Relaxed structures from a DFT study of gaseous InMe2(SH); name: dimethyl(sulfanyl)indium

They can include metastable forms and fragments. An ion may have rearranged or come apart. Learned potentials proposed many of the starting structures.

The neutral form of InMe2(SH) (2 C, 7 H, 1 In and 1 S atoms, singlet), relaxed in ωB97X-D3(BJ):
11
pbc="F F F"
In 0.093 0.205 0.177
C 0.461 -0.449 -1.826
H -0.238 -1.226 -2.137
H 1.477 -0.842 -1.898
H 0.378 0.397 -2.51
C -1.245 -0.498 1.689
H -1.892 0.32 2.012
H -1.865 -1.322 1.337
H -0.671 -0.832 2.556
S 1.422 2.065 0.881
H 2.079 2.183 -0.28

The cation of InMe2(SH) (2 C, 7 H, 1 In and 1 S atoms, charge +1, doublet), relaxed in ωB97X-D3(BJ):
11
pbc="F F F"
In -0.119 -0.262 -0.041
C 0.556 -0.576 -2
H -0.08 -1.304 -2.502
H 1.582 -0.947 -1.972
H 0.533 0.366 -2.55
C -1.214 -0.36 1.743
H -1.614 0.627 1.98
H -2.035 -1.068 1.638
H -0.556 -0.682 2.551
S 1.807 1.547 0.762
H 1.142 2.659 0.392

The anion of InMe2(SH) (2 C, 7 H, 1 In and 1 S atoms, charge -1, doublet), relaxed in ωB97X-D3(BJ):
11
pbc="F F F"
In 0.697 -0.345 0.451
C 0.383 -0.445 -1.744
H 0.001 -1.426 -2.046
H 1.316 -0.256 -2.282
H -0.346 0.322 -2.032
C -1.2 -0.478 1.587
H -1.901 0.275 1.206
H -1.657 -1.467 1.479
H -1.034 -0.288 2.651
S 1.443 2.043 0.879
H 2.299 2.065 -0.15
